Relaxed structures from a DFT study of Hf(NMe2)4 adsorbed on bare W(110)

They can include metastable forms and reference structures, such as a clean host or a free molecule. Learned potentials proposed many of the starting structures, and made any amorphous part.

A slab (C8H24HfN4W64), relaxed in r2SCAN+rVV10 with the first 32 atoms held:
101
Lattice="10.9511 0 0 -3.6504 10.3248 0 0 0 31" pbc="T T F"
W 0.913 1.291 5
W 3.65 1.291 5
W 6.388 1.291 5
W 9.126 1.291 5
W 0 3.872 5
W 2.738 3.872 5
W 5.476 3.872 5
W 8.213 3.872 5
W -0.913 6.453 5
W 1.825 6.453 5
W 4.563 6.453 5
W 7.301 6.453 5
W -1.825 9.034 5
W 0.913 9.034 5
W 3.65 9.034 5
W 6.388 9.034 5
W 0 0 7.235
W 2.738 0 7.235
W 5.476 0 7.235
W 8.213 0 7.235
W -0.913 2.581 7.235
W 1.825 2.581 7.235
W 4.563 2.581 7.235
W 7.301 2.581 7.235
W -1.825 5.162 7.235
W 0.913 5.162 7.235
W 3.65 5.162 7.235
W 6.388 5.162 7.235
W -2.738 7.744 7.235
W 0 7.744 7.235
W 2.738 7.744 7.235
W 5.476 7.744 7.235
W 0.908 1.29 9.472
W 3.65 1.292 9.471
W 6.373 1.306 9.483
W 9.124 1.292 9.466
W -0.005 3.872 9.463
W 2.753 3.86 9.486
W 5.454 3.887 9.494
W 8.194 3.881 9.483
W 1.841 6.442 9.48
W 4.579 6.443 9.486
W -0.907 6.451 9.471
W 7.3 6.453 9.471
W -1.826 9.035 9.476
W 0.916 9.03 9.471
W 3.648 9.039 9.463
W 6.387 9.039 9.472
W 8.221 0.019 11.624
W 10.944 0.006 11.642
W 1.796 2.555 11.599
W 7.293 2.586 11.607
W 10.024 2.567 11.624
W -1.807 5.165 11.617
W 0.881 5.158 11.626
W -0.004 7.746 11.634
W -2.725 7.753 11.617
W 2.731 7.776 11.626
W 5.491 7.78 11.599
W -0.917 10.31 11.617
W 1.829 10.307 11.617
W 4.536 2.549 11.802
W 3.65 5.163 11.763
W 6.409 5.199 11.801
H 1.007 5.562 13.837
H 2.392 7.524 13.835
N 3.137 5.528 13.973
H 5.587 0.271 14.137
N 4.622 2.168 14.083
H 8.915 4.981 14.121
N 6.801 5.248 14.082
H 1.728 3.953 14.199
H 4.15 7.384 14.194
H 6.676 1.649 14.313
H 2.505 2.215 14.324
H 7.985 3.49 14.308
Hf 4.891 4.289 14.311
H 6.04 7.223 14.33
H 3.217 0.612 14.404
C 1.831 5.019 14.38
C 3.181 6.93 14.378
H 7.791 7.098 14.399
C 5.682 1.285 14.579
C 7.995 4.55 14.571
C 3.375 1.665 14.682
C 6.855 6.591 14.683
H 1.619 5.221 15.439
H 2.921 7.064 15.436
H 5.609 1.159 15.668
H 8.097 4.663 15.659
H 3.417 1.739 15.779
H 6.806 6.525 15.779
H 6.391 3.252 16.28
N 4.651 4.463 16.362
H 2.993 5.625 16.907
C 5.718 3.723 17.01
C 3.805 5.062 17.362
H 5.334 2.911 17.648
H 6.348 4.37 17.642
H 3.355 4.304 18.023
H 4.367 5.753 18.01

A slab (C8H24HfN4W64), relaxed in r2SCAN+rVV10 with the first 32 atoms held:
101
Lattice="10.9511 0 0 -3.6504 10.3248 0 0 0 31" pbc="T T F"
W 0.913 1.291 5
W 3.65 1.291 5
W 6.388 1.291 5
W 9.126 1.291 5
W 0 3.872 5
W 2.738 3.872 5
W 5.476 3.872 5
W 8.213 3.872 5
W -0.913 6.453 5
W 1.825 6.453 5
W 4.563 6.453 5
W 7.301 6.453 5
W -1.825 9.034 5
W 0.913 9.034 5
W 3.65 9.034 5
W 6.388 9.034 5
W 0 0 7.235
W 2.738 0 7.235
W 5.476 0 7.235
W 8.213 0 7.235
W -0.913 2.581 7.235
W 1.825 2.581 7.235
W 4.563 2.581 7.235
W 7.301 2.581 7.235
W -1.825 5.162 7.235
W 0.913 5.162 7.235
W 3.65 5.162 7.235
W 6.388 5.162 7.235
W -2.738 7.744 7.235
W 0 7.744 7.235
W 2.738 7.744 7.235
W 5.476 7.744 7.235
W 0.912 1.29 9.471
W 3.656 1.288 9.471
W 6.403 1.28 9.48
W 9.143 1.281 9.486
W -0.002 3.877 9.472
W 2.737 3.872 9.477
W 5.478 3.868 9.47
W 8.211 3.875 9.465
W -0.915 6.454 9.466
W 1.821 6.453 9.472
W 4.563 6.454 9.471
W 7.287 6.468 9.483
W -1.844 9.043 9.482
W 0.908 9.035 9.463
W 3.666 9.024 9.488
W 6.367 9.049 9.497
W 2.755 0.001 11.619
W 5.444 -0.001 11.629
W -0.905 2.617 11.602
W 1.836 2.592 11.615
W 4.563 2.586 11.635
W 7.294 2.618 11.621
W 3.649 5.15 11.619
W 6.392 5.143 11.613
W -1.821 5.179 11.63
W 0.905 5.168 11.641
W -0.013 7.727 11.621
W 2.713 7.717 11.598
W 8.21 7.745 11.607
W 0.017 0.034 11.79
W 8.207 0.009 11.766
W 5.456 7.712 11.808
H 5.568 0.391 13.784
N 7.695 0.327 13.982
H 6.98 2.331 14.037
H -1.113 10.236 14.038
N 0.418 0.121 14.105
N 5.586 7.345 14.07
H 2.61 9.087 14.164
H 1.413 1.982 14.304
H -0.339 2.106 14.284
H 8.729 2.155 14.304
H 6.732 5.568 14.334
H 4.279 5.702 14.346
H 7.681 7.043 14.302
H -1.995 8.722 14.301
Hf 5.824 9.458 14.315
C 2.723 10.153 14.345
H 3.479 7.269 14.372
C 7.767 1.694 14.506
C -2 9.784 14.539
C 0.486 1.491 14.64
C 6.731 6.627 14.648
C 4.388 6.747 14.676
H 6.128 0.046 15.393
H 7.577 1.712 15.588
H -1.827 9.921 15.615
H 0.481 1.489 15.739
H 6.691 6.664 15.746
H 4.464 6.755 15.771
H 3.671 8.882 16.414
N 5.694 9.498 16.4
H -3.275 10.001 16.909
C 4.461 9.19 17.099
C 6.717 9.793 17.38
H 4.089 10.056 17.671
H 4.601 8.369 17.82
H 10.102 0.342 17.997
H 6.867 8.95 18.072

A slab (C8H24HfN4W64), relaxed in r2SCAN+rVV10 with the first 32 atoms held:
101
Lattice="10.9511 0 0 -3.6504 10.3248 0 0 0 31" pbc="T T F"
W 0.913 1.291 5
W 3.65 1.291 5
W 6.388 1.291 5
W 9.126 1.291 5
W 0 3.872 5
W 2.738 3.872 5
W 5.476 3.872 5
W 8.213 3.872 5
W -0.913 6.453 5
W 1.825 6.453 5
W 4.563 6.453 5
W 7.301 6.453 5
W -1.825 9.034 5
W 0.913 9.034 5
W 3.65 9.034 5
W 6.388 9.034 5
W 0 0 7.235
W 2.738 0 7.235
W 5.476 0 7.235
W 8.213 0 7.235
W -0.913 2.581 7.235
W 1.825 2.581 7.235
W 4.563 2.581 7.235
W 7.301 2.581 7.235
W -1.825 5.162 7.235
W 0.913 5.162 7.235
W 3.65 5.162 7.235
W 6.388 5.162 7.235
W -2.738 7.744 7.235
W 0 7.744 7.235
W 2.738 7.744 7.235
W 5.476 7.744 7.235
W 0.913 1.291 9.479
W 3.653 1.283 9.473
W 6.388 1.291 9.478
W 9.124 1.298 9.473
W -0.008 3.872 9.475
W 2.732 3.864 9.453
W 5.472 3.871 9.47
W 8.19 3.888 9.5
W 1.827 6.45 9.471
W -0.912 6.453 9.477
W 4.563 6.453 9.487
W 7.3 6.456 9.47
W -1.817 9.034 9.475
W 0.936 9.018 9.501
W 3.654 9.035 9.47
W 6.394 9.042 9.451
W 2.739 0.001 11.648
W 5.474 0.011 11.634
W 8.215 0.008 11.619
W -0.913 2.58 11.648
W 1.831 2.589 11.624
W 4.561 2.573 11.619
W 7.302 2.57 11.633
W 3.624 5.126 11.606
W -1.816 5.165 11.634
W 0.908 5.156 11.621
W -0.009 7.741 11.633
W -2.733 7.752 11.619
W 5.503 7.781 11.603
W 7.296 10.319 11.623
W 6.346 5.19 11.856
W 2.779 7.716 11.861
N 6.503 5.122 13.999
N 2.63 7.781 14.002
H 8.63 5.185 14.159
H 0.511 7.679 14.207
H 5.495 3.277 14.308
H 1.353 6.101 14.282
Hf 4.58 6.471 14.3
H 7.811 6.776 14.278
H 3.597 9.65 14.302
H 7.267 3.169 14.355
H 3.384 3.461 14.407
H 5.692 9.551 14.374
H 1.824 9.713 14.368
C 7.734 5.721 14.542
C 6.396 3.795 14.628
C 1.421 7.153 14.563
C 2.713 9.109 14.632
C 3.142 3.84 15.401
C 5.978 9.164 15.354
H 7.075 9.242 15.412
H 2.046 3.801 15.495
N 5.544 7.793 15.525
N 3.632 5.191 15.584
H 7.764 5.622 15.634
H 6.38 3.887 15.723
H 1.418 7.23 15.657
H 2.742 9.016 15.727
H 5.557 9.819 16.131
H 3.564 3.154 16.152
C 6.009 7.3 16.813
C 3.233 5.676 16.896
H 5.797 6.236 16.939
H 7.094 7.437 16.914
H 2.151 5.552 17.043
H 3.465 6.736 17.022
H 5.534 7.84 17.647
H 3.734 5.12 17.703

A slab (C8H24HfN4W64), relaxed in r2SCAN+rVV10 with the first 32 atoms held:
101
Lattice="10.9511 0 0 -3.6504 10.3248 0 0 0 31" pbc="T T F"
W 0.913 1.291 5
W 3.65 1.291 5
W 6.388 1.291 5
W 9.126 1.291 5
W 0 3.872 5
W 2.738 3.872 5
W 5.476 3.872 5
W 8.213 3.872 5
W -0.913 6.453 5
W 1.825 6.453 5
W 4.563 6.453 5
W 7.301 6.453 5
W -1.825 9.034 5
W 0.913 9.034 5
W 3.65 9.034 5
W 6.388 9.034 5
W 0 0 7.235
W 2.738 0 7.235
W 5.476 0 7.235
W 8.213 0 7.235
W -0.913 2.581 7.235
W 1.825 2.581 7.235
W 4.563 2.581 7.235
W 7.301 2.581 7.235
W -1.825 5.162 7.235
W 0.913 5.162 7.235
W 3.65 5.162 7.235
W 6.388 5.162 7.235
W -2.738 7.744 7.235
W 0 7.744 7.235
W 2.738 7.744 7.235
W 5.476 7.744 7.235
W 0.929 1.278 9.48
W 3.645 1.29 9.506
W 6.374 1.292 9.491
W 9.122 1.301 9.477
W 0.023 3.855 9.488
W 2.747 3.864 9.479
W 5.492 3.88 9.47
W 8.23 3.877 9.463
W -0.909 6.442 9.47
W 1.821 6.456 9.466
W 4.558 6.456 9.469
W 7.305 6.457 9.47
W -1.825 9.028 9.467
W 0.894 9.034 9.475
W 3.631 9.046 9.478
W 6.378 9.033 9.463
W 10.024 2.568 11.634
W 9.122 5.138 11.635
W 0.924 5.186 11.617
W 3.655 5.206 11.625
W 6.415 5.189 11.631
W 0.008 7.71 11.635
W 8.196 7.706 11.588
W 2.746 7.766 11.623
W 5.458 7.753 11.636
W 4.584 10.304 11.633
W 7.268 10.304 11.607
W 4.589 2.623 11.701
W 7.318 2.561 11.67
W -0.966 10.277 11.717
W 1.836 2.601 11.82
W 1.847 10.318 11.769
H 4.948 4.376 12.723
C 5.837 2.072 13.538
H 7.009 2.205 13.575
N 5.581 0.661 13.842
N 1.703 2.865 14
H -0.582 7.752 13.955
N -0.977 9.835 14.026
H 0.607 0.002 14.187
Hf 3.503 1.462 14.187
H -0.078 1.71 14.19
H 0.867 8.788 14.173
H 3.107 4.453 14.267
H 1.409 4.96 14.256
H -2.68 8.605 14.297
H 5.638 2.72 14.425
C -0.179 8.676 14.437
H 7.52 0.201 14.538
H -0.25 3.415 14.582
C 2.101 4.158 14.58
C -2.322 9.607 14.575
C 0.427 2.552 14.664
C 6.471 0.127 14.869
H 2.614 9.398 15.056
H -0.265 8.489 15.518
H 0.577 2.332 15.731
H 2.066 4.111 15.676
H -2.321 9.67 15.674
H 6.355 0.692 15.804
H 4.582 3.894 16.032
N 3.827 1.931 16.179
H 3.187 0.005 16.755
C 4.408 3.114 16.777
C 3.605 0.917 17.191
H 5.375 2.888 17.254
H 3.757 3.539 17.556
H 4.539 0.636 17.703
H 2.902 1.261 17.965

A slab (C8H24HfN4W64), relaxed in r2SCAN+rVV10 with the first 32 atoms held:
101
Lattice="10.9511 0 0 -3.6504 10.3248 0 0 0 31" pbc="T T F"
W 0.913 1.291 5
W 3.65 1.291 5
W 6.388 1.291 5
W 9.126 1.291 5
W 0 3.872 5
W 2.738 3.872 5
W 5.476 3.872 5
W 8.213 3.872 5
W -0.913 6.453 5
W 1.825 6.453 5
W 4.563 6.453 5
W 7.301 6.453 5
W -1.825 9.034 5
W 0.913 9.034 5
W 3.65 9.034 5
W 6.388 9.034 5
W 0 0 7.235
W 2.738 0 7.235
W 5.476 0 7.235
W 8.213 0 7.235
W -0.913 2.581 7.235
W 1.825 2.581 7.235
W 4.563 2.581 7.235
W 7.301 2.581 7.235
W -1.825 5.162 7.235
W 0.913 5.162 7.235
W 3.65 5.162 7.235
W 6.388 5.162 7.235
W -2.738 7.744 7.235
W 0 7.744 7.235
W 2.738 7.744 7.235
W 5.476 7.744 7.235
W 0.914 1.289 9.476
W 3.632 1.299 9.485
W 6.375 1.301 9.476
W 9.12 1.294 9.471
W 0.016 3.863 9.485
W 2.753 3.852 9.492
W 5.466 3.882 9.488
W 8.211 3.872 9.464
W -0.915 6.45 9.467
W 1.836 6.438 9.484
W 4.568 6.454 9.473
W 7.298 6.456 9.482
W -1.825 9.03 9.476
W 0.915 9.031 9.464
W 3.649 9.039 9.474
W 6.391 9.046 9.471
W 7.33 2.58 11.628
W 10.013 2.588 11.607
W 0.917 5.17 11.616
W 6.411 5.178 11.641
W 9.12 5.174 11.629
W -2.703 7.728 11.635
W -0.006 7.727 11.639
W 2.69 7.779 11.624
W -0.931 10.299 11.606
W 1.833 10.29 11.619
W 4.547 10.322 11.646
W 7.3 10.314 11.637
W 5.467 7.748 11.668
W 4.581 2.544 11.752
W 1.803 2.568 11.8
W 3.665 5.19 11.761
H 5.815 9.44 12.76
C 5.217 6.08 13.437
H 5.328 7.167 13.726
N 3.893 5.624 13.884
H 7.146 2.119 14.017
N 5.023 2.217 13.974
H 6.054 5.594 13.978
H 5.63 0.187 14.127
N 1.449 2.663 14.144
H 3.102 7.596 14.053
H 3.877 0.449 14.234
H -0.576 3.313 14.318
Hf 3.388 3.558 14.273
H 6.472 3.746 14.286
H 0.604 4.611 14.315
H 1.901 0.602 14.416
H 0.185 0.983 14.367
C 4.841 0.868 14.516
C 6.311 2.69 14.488
C 3.146 6.639 14.619
C 1.163 1.341 14.722
C 0.433 3.586 14.669
H 2.117 6.315 14.778
H 4.937 0.869 15.612
H 6.393 2.517 15.569
H 3.619 6.85 15.585
H 1.126 1.382 15.819
H 0.431 3.583 15.768
H 5.282 5.101 16.102
N 3.642 3.789 16.329
C 4.706 4.603 16.885
H 2.105 2.531 17.03
C 2.918 3.151 17.407
H 5.409 4.002 17.484
H 4.31 5.385 17.553
H 3.573 2.507 18.015
H 2.478 3.894 18.09

A slab (C8H24HfN4W64), relaxed in r2SCAN+rVV10 with the first 32 atoms held:
101
Lattice="10.9511 0 0 -3.6504 10.3248 0 0 0 31" pbc="T T F"
W 0.913 1.291 5
W 3.65 1.291 5
W 6.388 1.291 5
W 9.126 1.291 5
W 0 3.872 5
W 2.738 3.872 5
W 5.476 3.872 5
W 8.213 3.872 5
W -0.913 6.453 5
W 1.825 6.453 5
W 4.563 6.453 5
W 7.301 6.453 5
W -1.825 9.034 5
W 0.913 9.034 5
W 3.65 9.034 5
W 6.388 9.034 5
W 0 0 7.235
W 2.738 0 7.235
W 5.476 0 7.235
W 8.213 0 7.235
W -0.913 2.581 7.235
W 1.825 2.581 7.235
W 4.563 2.581 7.235
W 7.301 2.581 7.235
W -1.825 5.162 7.235
W 0.913 5.162 7.235
W 3.65 5.162 7.235
W 6.388 5.162 7.235
W -2.738 7.744 7.235
W 0 7.744 7.235
W 2.738 7.744 7.235
W 5.476 7.744 7.235
W 0 3.834 9.444
W 0.914 1.281 9.47
W 3.636 1.3 9.494
W 6.364 1.303 9.491
W 9.12 1.282 9.471
W 2.744 3.864 9.501
W 5.464 3.872 9.476
W 8.215 3.869 9.462
W -0.903 6.447 9.476
W 1.831 6.451 9.49
W 4.562 6.471 9.471
W 7.308 6.45 9.465
W -1.813 9.024 9.476
W 0.925 9.028 9.494
W 3.652 9.049 9.47
W 6.399 9.035 9.479
W 7.315 2.597 11.617
W 10.001 2.567 11.606
W -1.824 5.173 11.624
W 6.421 5.182 11.624
W 5.528 7.75 11.607
W -0.896 10.291 11.625
W 7.292 10.296 11.609
W 0.848 5.18 11.658
W 3.78 5.226 11.669
W -2.692 7.731 11.653
W 2.735 7.701 11.744
W 0.012 7.755 11.685
W 1.816 10.322 11.652
W 4.563 10.298 11.652
W 1.778 2.496 11.76
W 4.604 2.613 11.843
H 2.222 4.225 12.408
H 3.108 9.475 12.774
C 1.454 6.463 13.276
N 2.901 6.333 13.508
N 1.44 2.501 14.028
H -0.678 2.306 14.055
N 4.848 2.724 14.112
H 0.932 6.923 14.128
Hf 3.049 3.932 14.184
H -0.083 3.977 14.231
H 2.553 0.706 14.262
H 4.427 0.653 14.336
H 6.904 3.269 14.257
H 5.786 4.636 14.294
H 0.82 0.537 14.508
C 0.121 2.942 14.502
H 4.578 7.171 14.473
C 5.92 3.599 14.629
C 3.499 7.113 14.629
H 3.094 8.129 14.643
H 6.068 1.129 14.745
C 1.677 1.201 14.678
C 5.017 1.435 14.811
H 0.036 2.818 15.59
H 3.306 6.636 15.592
H 5.95 3.582 15.724
H 1.225 5.176 15.693
H 1.815 1.327 15.763
H 4.738 1.511 15.87
N 3.041 4.21 16.23
C 1.811 4.903 16.582
H 2.007 5.843 17.122
H 4.665 3.301 17.205
H 1.159 4.287 17.218
C 3.783 3.898 17.428
H 4.115 4.809 17.95
H 3.167 3.329 18.141

The free adsorbate (C8H24HfN4), relaxed in r2SCAN+rVV10:
37
C8H24HfN4
Hf -0.011 -0.014 -0.033
C 2.448 1.892 0.083
N 1.715 0.876 -0.641
C 2.407 0.476 -1.85
H 3.452 1.543 0.372
H 2.583 2.802 -0.521
H 1.919 2.171 0.997
H 2.53 1.319 -2.546
H 1.85 -0.307 -2.373
H 3.413 0.084 -1.634
C -0.64 1.305 2.652
N -0.153 0.107 2
C 0.155 -0.933 2.956
H 0.111 1.735 3.333
H -0.897 2.071 1.915
H -1.543 1.106 3.251
H 0.507 -1.835 2.449
H -0.726 -1.212 3.554
H 0.938 -0.619 3.663
C -2.875 0.595 -0.364
N -1.568 1.005 -0.839
C -1.643 2.117 -1.758
H -3.4 1.412 0.153
H -2.787 -0.234 0.35
H -3.523 0.252 -1.184
H -0.642 2.402 -2.087
H -2.237 1.868 -2.649
H -2.113 2.997 -1.294
C 1.149 -2.731 -0.339
N -0.029 -1.949 -0.656
C -1.007 -2.709 -1.398
H 1.89 -2.122 0.195
H 0.913 -3.596 0.299
H 1.642 -3.115 -1.246
H -1.876 -2.09 -1.629
H -0.598 -3.08 -2.35
H -1.356 -3.587 -0.833

A slab (C8H24HfN4W64), relaxed in rev-vdW-DF2 with the first 32 atoms held:
101
Lattice="10.9873 0 0 -3.6624 10.3589 0 0 0 31.1023" pbc="T T F"
W 0.916 1.295 5.016
W 3.662 1.295 5.016
W 6.409 1.295 5.016
W 9.156 1.295 5.016
W 0 3.885 5.016
W 2.747 3.885 5.016
W 5.494 3.885 5.016
W 8.24 3.885 5.016
W -0.916 6.474 5.016
W 1.831 6.474 5.016
W 4.578 6.474 5.016
W 7.325 6.474 5.016
W -1.831 9.064 5.016
W 0.916 9.064 5.016
W 3.662 9.064 5.016
W 6.409 9.064 5.016
W 0 0 7.259
W 2.747 0 7.259
W 5.494 0 7.259
W 8.24 0 7.259
W -0.916 2.59 7.259
W 1.831 2.59 7.259
W 4.578 2.59 7.259
W 7.325 2.59 7.259
W -1.831 5.179 7.259
W 0.916 5.179 7.259
W 3.662 5.179 7.259
W 6.409 5.179 7.259
W -2.747 7.77 7.259
W 0 7.77 7.259
W 2.747 7.77 7.259
W 5.494 7.77 7.259
W 0.91 1.295 9.5
W 3.663 1.297 9.5
W 6.393 1.31 9.51
W 9.153 1.297 9.496
W -0.005 3.885 9.49
W 2.764 3.872 9.517
W 5.471 3.901 9.524
W 8.22 3.895 9.51
W -0.911 6.473 9.498
W 1.849 6.462 9.507
W 4.595 6.462 9.516
W 7.323 6.473 9.5
W -1.833 9.065 9.503
W 0.918 9.06 9.498
W 3.661 9.069 9.49
W 6.407 9.069 9.5
W 1.8 2.562 11.635
W 7.312 2.598 11.644
W -1.812 5.186 11.646
W 5.51 7.808 11.635
W 1.832 10.338 11.646
W 8.246 0.021 11.659
W 10.979 0.006 11.676
W 10.054 2.577 11.659
W 0.885 5.174 11.651
W -2.732 7.781 11.653
W -0.005 7.772 11.667
W 2.742 7.799 11.651
W -0.922 10.341 11.652
W 4.546 2.558 11.841
W 3.665 5.178 11.807
W 6.429 5.22 11.841
H 1.017 5.573 13.89
H 2.414 7.546 13.886
N 3.156 5.54 14.028
N 4.641 2.163 14.122
N 6.834 5.259 14.122
H 5.614 0.258 14.163
H 1.742 3.954 14.249
H 8.954 4.97 14.166
H 4.183 7.401 14.244
H 6.708 1.649 14.334
H 8.002 3.478 14.333
H 3.228 0.597 14.436
H 2.515 2.215 14.372
Hf 4.916 4.293 14.358
C 1.846 5.027 14.439
C 3.205 6.947 14.435
H 7.843 7.111 14.437
H 6.08 7.247 14.376
C 5.71 1.279 14.612
C 8.021 4.542 14.612
C 3.391 1.656 14.726
C 6.899 6.605 14.727
H 1.635 5.224 15.507
H 2.948 7.083 15.503
H 5.646 1.149 15.71
H 8.12 4.642 15.71
H 3.439 1.72 15.831
H 6.856 6.537 15.833
H 6.455 3.197 16.412
N 4.719 4.434 16.431
H 3.05 5.626 16.934
C 5.765 3.689 17.119
C 3.854 5.054 17.411
H 5.347 2.89 17.767
H 6.384 4.345 17.766
H 3.381 4.3 18.074
H 4.415 5.75 18.071

A slab (C8H24HfN4W64), relaxed in vdW-DF2 with the first 32 atoms held:
101
Lattice="11.2424 0 0 -3.7475 10.5994 0 0 0 31.8246" pbc="T T F"
W 0.937 1.325 5.133
W 3.747 1.325 5.133
W 6.558 1.325 5.133
W 9.369 1.325 5.133
W 0 3.975 5.133
W 2.811 3.975 5.133
W 5.622 3.975 5.133
W 8.431 3.975 5.133
W -0.937 6.625 5.133
W 1.873 6.625 5.133
W 4.684 6.625 5.133
W 7.495 6.625 5.133
W -1.874 9.274 5.133
W 0.937 9.274 5.133
W 3.747 9.274 5.133
W 6.558 9.274 5.133
W 0 0 7.427
W 2.811 0 7.427
W 5.622 0 7.427
W 8.431 0 7.427
W -0.937 2.65 7.427
W 1.873 2.65 7.427
W 4.684 2.65 7.427
W 7.495 2.65 7.427
W -1.874 5.299 7.427
W 0.937 5.299 7.427
W 3.747 5.299 7.427
W 6.558 5.299 7.427
W -2.811 7.95 7.427
W 0 7.95 7.427
W 2.811 7.95 7.427
W 5.622 7.95 7.427
W 0.932 1.327 9.723
W 3.748 1.329 9.728
W 6.539 1.341 9.734
W 9.367 1.326 9.719
W -0.003 3.975 9.711
W 8.41 3.987 9.734
W -0.934 6.626 9.716
W 1.894 6.61 9.73
W 7.491 6.623 9.727
W -1.876 9.276 9.725
W 0.936 9.271 9.716
W 3.746 9.277 9.711
W 6.554 9.278 9.723
W 2.838 3.962 9.752
W 5.597 3.992 9.766
W 4.705 6.603 9.751
W 8.436 0.014 11.931
W 11.233 0.006 11.949
W 1.846 2.629 11.914
W 10.293 2.642 11.932
W 7.491 2.653 11.912
W -1.848 5.312 11.909
W 0.91 5.294 11.906
W -2.798 7.962 11.923
W -0.002 7.951 11.936
W 2.808 7.977 11.906
W 5.632 7.983 11.914
W -0.944 10.583 11.924
W 1.871 10.571 11.909
W 4.657 2.614 12.15
W 3.755 5.295 12.129
W 6.582 5.338 12.15
N 4.775 2.222 14.55
N 6.989 5.359 14.548
H 5.789 0.332 14.642
H 9.11 5.039 14.641
N 3.274 5.631 14.558
H 1.132 5.652 14.557
H 2.536 7.641 14.56
H 6.855 1.729 14.77
H 2.645 2.24 14.826
H 8.152 3.566 14.772
H 1.845 4.045 14.755
Hf 5.045 4.381 14.802
H 6.256 7.359 14.82
H 4.289 7.507 14.763
H 3.372 0.641 14.902
H 8.006 7.213 14.898
C 1.961 5.091 15.021
C 3.341 7.047 15.025
C 5.876 1.348 15.059
C 8.182 4.617 15.059
C 3.519 1.694 15.174
C 7.063 6.721 15.171
H 1.846 5.194 16.108
H 3.202 7.118 16.111
H 5.825 1.259 16.151
H 8.248 4.697 16.151
H 3.576 1.772 16.268
H 7.01 6.644 16.265
N 5.015 4.404 16.935
H 6.763 3.172 16.981
H 3.333 5.594 17.457
C 6.068 3.665 17.661
C 4.131 5.029 17.929
H 5.637 2.888 18.311
H 6.658 4.336 18.305
H 3.666 4.274 18.583
H 4.688 5.719 18.583

A slab (C8H24HfN4W64), relaxed in rev-vdW-DF2 with the first 32 atoms held:
101
Lattice="10.9873 0 0 -3.6624 10.3589 0 0 0 31.1023" pbc="T T F"
W 0.916 1.295 5.016
W 3.662 1.295 5.016
W 6.409 1.295 5.016
W 9.156 1.295 5.016
W 0 3.885 5.016
W 2.747 3.885 5.016
W 5.494 3.885 5.016
W 8.24 3.885 5.016
W -0.916 6.474 5.016
W 1.831 6.474 5.016
W 4.578 6.474 5.016
W 7.325 6.474 5.016
W -1.831 9.064 5.016
W 0.916 9.064 5.016
W 3.662 9.064 5.016
W 6.409 9.064 5.016
W 0 0 7.259
W 2.747 0 7.259
W 5.494 0 7.259
W 8.24 0 7.259
W -0.916 2.59 7.259
W 1.831 2.59 7.259
W 4.578 2.59 7.259
W 7.325 2.59 7.259
W -1.831 5.179 7.259
W 0.916 5.179 7.259
W 3.662 5.179 7.259
W 6.409 5.179 7.259
W -2.747 7.77 7.259
W 0 7.77 7.259
W 2.747 7.77 7.259
W 5.494 7.77 7.259
W 0.919 1.294 9.506
W 3.644 1.305 9.514
W 6.395 1.306 9.504
W 9.149 1.298 9.497
W 0.017 3.875 9.512
W 2.762 3.863 9.521
W 5.483 3.893 9.517
W 8.237 3.887 9.493
W -0.918 6.471 9.496
W 1.843 6.459 9.509
W 4.582 6.473 9.5
W 7.321 6.477 9.511
W -1.83 9.06 9.503
W 0.917 9.06 9.491
W 3.663 9.069 9.499
W 6.413 9.076 9.498
W 10.047 2.595 11.639
W 0.924 5.187 11.65
W -0.935 10.33 11.643
W 1.837 10.323 11.646
W 8.222 -0.001 11.678
W 7.354 2.591 11.654
W 6.433 5.194 11.68
W 9.151 5.191 11.665
W -2.712 7.755 11.669
W -0.005 7.751 11.673
W 2.701 7.804 11.65
W 5.486 7.773 11.7
W 7.323 10.348 11.671
W 1.814 2.575 11.837
W 4.595 2.552 11.796
W 3.678 5.204 11.793
H 5.824 9.478 12.807
C 5.244 6.104 13.487
H 5.353 7.202 13.768
N 3.907 5.654 13.919
N 5.035 2.223 14.023
H 7.166 2.114 14.07
H 6.076 5.626 14.059
H 3.101 7.632 14.073
H 5.644 0.185 14.191
N 1.442 2.684 14.183
H 3.879 0.447 14.279
H -0.604 3.308 14.333
Hf 3.396 3.581 14.316
H 6.496 3.757 14.326
H 0.569 4.632 14.331
H 0.189 0.981 14.388
H 1.922 0.62 14.469
C 6.327 2.695 14.54
C 4.846 0.872 14.573
C 0.406 3.601 14.694
C 3.151 6.672 14.651
C 1.163 1.356 14.761
H 2.116 6.341 14.812
H 6.404 2.531 15.632
H 3.626 6.896 15.624
H 4.929 0.88 15.678
H 0.394 3.605 15.802
H 1.105 1.401 15.865
H 5.301 5.164 16.173
N 3.67 3.821 16.38
C 4.721 4.646 16.952
H 2.155 2.505 17.057
C 2.955 3.146 17.448
H 5.433 4.043 17.553
H 4.307 5.42 17.632
H 3.63 2.505 18.054
H 2.49 3.871 18.148
